Relaxed structures: F-43m CdSe(110) on R-3m KErTe2(10-14)

3 cells of CdSe(110) on 2 of KErTe2(10-14), with [1-10] along [1-210]; the film is strained by +4.6% and +2.5% in the plane and −3.4% along its normal. The learned potential PET-MAD placed the film on the substrate, for up to three pairs of terminations. DFT then relaxed up to 6 Å on each side of the interface, with the rest of the substrate held and the rest of the film rigid, and the same atoms of each slab alone.

The interface (33 Cd, 12 Er, 12 K, 33 Se and 24 Te atoms), relaxed in r2SCAN+rVV10:
114
Lattice="4.4285 0 0 0 19.17 0 0 0 53.76" pbc="T T F"
Te 0.001 1.958 6.743
Te 0.001 11.543 6.743
K 2.218 8.835 6.88
K 2.218 18.42 6.88
Te 4.427 6.11 7.137
Te 4.427 15.695 7.137
Er 2.213 3.94 7.259
Er 2.213 13.525 7.259
K 0 1.347 10.222
Te 2.212 4.013 10.231
Er 4.425 6.192 10.243
K 0 10.932 10.222
Te 2.212 13.598 10.231
Er 4.425 15.777 10.243
Te 2.212 8.303 10.409
Te 2.212 17.889 10.409
Te 0 6.12 13.362
Te 0 15.705 13.362
K 2.214 3.447 13.536
Er 2.214 8.239 13.536
K 2.214 13.032 13.536
Er 2.214 17.824 13.536
Te 0 0.774 13.711
Te 0 10.359 13.711
Te 2.214 8.166 16.605
Te 2.214 17.751 16.605
Er 0 0.7 16.78
K 0 5.493 16.78
Er 0 10.285 16.78
K 0 15.078 16.78
Te 2.214 2.82 16.955
Te 2.214 12.405 16.955
Te 0.001 10.209 19.823
Te 0 0.672 19.887
K 2.215 7.619 19.915
Er 2.215 12.3 19.974
Er 2.214 2.797 20.078
K 2.215 17.066 20.093
Te 0.001 14.44 20.178
Te 4.428 4.889 20.279
Te 2.216 12.126 22.941
Te 2.213 7.263 23.184
Er 0.002 14.147 23.226
K 0.007 19.03 23.181
Te 2.213 2.958 23.369
Er 4.428 5.141 23.37
Te 2.216 16.252 23.659
K 0.001 9.807 23.786
Se 0.001 13.252 25.985
Cd 2.21 1.705 26.115
Se 4.427 6.012 26.125
Cd 2.212 7.473 26.078
Cd 2.216 14.768 26.122
Se 4.424 0.304 26.169
Se 2.211 9.651 27.72
Cd 4.426 11.292 27.857
Cd 4.425 17.749 28.117
Se 2.211 3.308 28.228
Se 2.211 16.266 28.255
Cd 4.425 4.713 28.414
Cd 2.208 8.179 30.051
Se 4.422 12.832 30.067
Cd 2.208 1.599 30.23
Se 4.423 6.65 30.213
Cd 2.207 14.406 30.169
Se 4.423 0.162 30.256
Se 2.207 3.331 32.245
Cd 4.421 4.863 32.246
Se 2.207 9.721 32.245
Cd 4.421 11.253 32.246
Se 2.207 16.111 32.245
Cd 4.421 17.643 32.246
Se 4.421 0.136 34.333
Cd 2.207 1.668 34.334
Se 4.421 6.526 34.333
Cd 2.207 8.058 34.334
Se 4.421 12.916 34.333
Cd 2.207 14.448 34.334
Se 2.207 3.331 36.421
Cd 4.421 4.863 36.421
Se 2.207 9.721 36.421
Cd 4.421 11.253 36.421
Se 2.207 16.111 36.421
Cd 4.421 17.643 36.421
Se 4.421 0.136 38.508
Cd 2.207 1.668 38.509
Se 4.421 6.526 38.508
Cd 2.207 8.058 38.509
Se 4.421 12.916 38.508
Cd 2.207 14.448 38.509
Se 2.207 3.331 40.596
Cd 4.421 4.863 40.596
Se 2.207 9.721 40.596
Cd 4.421 11.253 40.596
Se 2.207 16.111 40.596
Cd 4.421 17.643 40.596
Cd 2.211 1.633 42.631
Cd 2.211 8.023 42.631
Cd 2.211 14.413 42.631
Se 4.424 0.098 42.71
Se 4.424 6.488 42.71
Se 4.424 12.878 42.71
Se 2.214 3.3 44.745
Se 2.214 9.69 44.745
Se 2.214 16.079 44.745
Cd 0.002 4.827 44.866
Cd 0.002 11.217 44.866
Cd 0.002 17.607 44.866
Cd 2.215 1.188 46.292
Cd 2.215 7.578 46.292
Cd 2.215 13.968 46.292
Se 0.001 6.387 46.982
Se 0.001 12.777 46.982
Se 0.001 19.167 46.982

The strained slab of F-43m CdSe(110) alone (33 Cd and 33 Se atoms), relaxed in r2SCAN+rVV10:
66
Lattice="4.4285 0 0 0 19.17 0 0 0 34.56" pbc="T T F"
Se 4.422 0.035 6.722
Se 4.421 6.426 6.724
Se 4.423 12.816 6.721
Cd 2.207 1.223 7.411
Cd 2.207 7.614 7.411
Cd 2.208 14.004 7.411
Cd 4.423 4.862 8.836
Cd 4.423 11.253 8.834
Cd 4.423 17.642 8.835
Se 2.206 3.337 8.957
Se 2.207 9.729 8.956
Se 2.207 16.117 8.956
Se 4.417 0.134 10.989
Se 4.417 6.525 10.989
Se 4.417 12.915 10.989
Cd 2.204 1.669 11.068
Cd 2.205 8.06 11.067
Cd 2.205 14.449 11.068
Se 2.2 3.368 13.102
Cd 4.414 4.9 13.103
Se 2.2 9.758 13.102
Cd 4.414 11.29 13.103
Se 2.2 16.148 13.102
Cd 4.414 17.68 13.103
Se 4.414 0.173 15.19
Cd 2.2 1.705 15.191
Se 4.414 6.563 15.19
Cd 2.2 8.095 15.191
Se 4.414 12.953 15.19
Cd 2.2 14.485 15.191
Se 2.2 3.368 17.278
Cd 4.414 4.9 17.278
Se 2.2 9.758 17.278
Cd 4.414 11.29 17.278
Se 2.2 16.148 17.278
Cd 4.414 17.68 17.278
Se 4.414 0.173 19.365
Cd 2.2 1.705 19.366
Se 4.414 6.563 19.365
Cd 2.2 8.095 19.366
Se 4.414 12.953 19.365
Cd 2.2 14.485 19.366
Se 2.2 3.368 21.453
Cd 4.414 4.9 21.454
Se 2.2 9.758 21.453
Cd 4.414 11.29 21.454
Se 2.2 16.148 21.453
Cd 4.414 17.68 21.454
Cd 2.204 1.67 23.488
Cd 2.204 8.06 23.488
Cd 2.204 14.45 23.488
Se 4.417 0.135 23.567
Se 4.417 6.525 23.567
Se 4.417 12.915 23.567
Se 2.207 3.337 25.602
Se 2.207 9.727 25.602
Se 2.207 16.117 25.602
Cd 4.424 4.864 25.723
Cd 4.424 11.254 25.723
Cd 4.424 17.644 25.723
Cd 2.208 1.225 27.149
Cd 2.208 7.615 27.149
Cd 2.208 14.005 27.149
Se 4.423 0.035 27.839
Se 4.423 6.425 27.839
Se 4.423 12.815 27.839
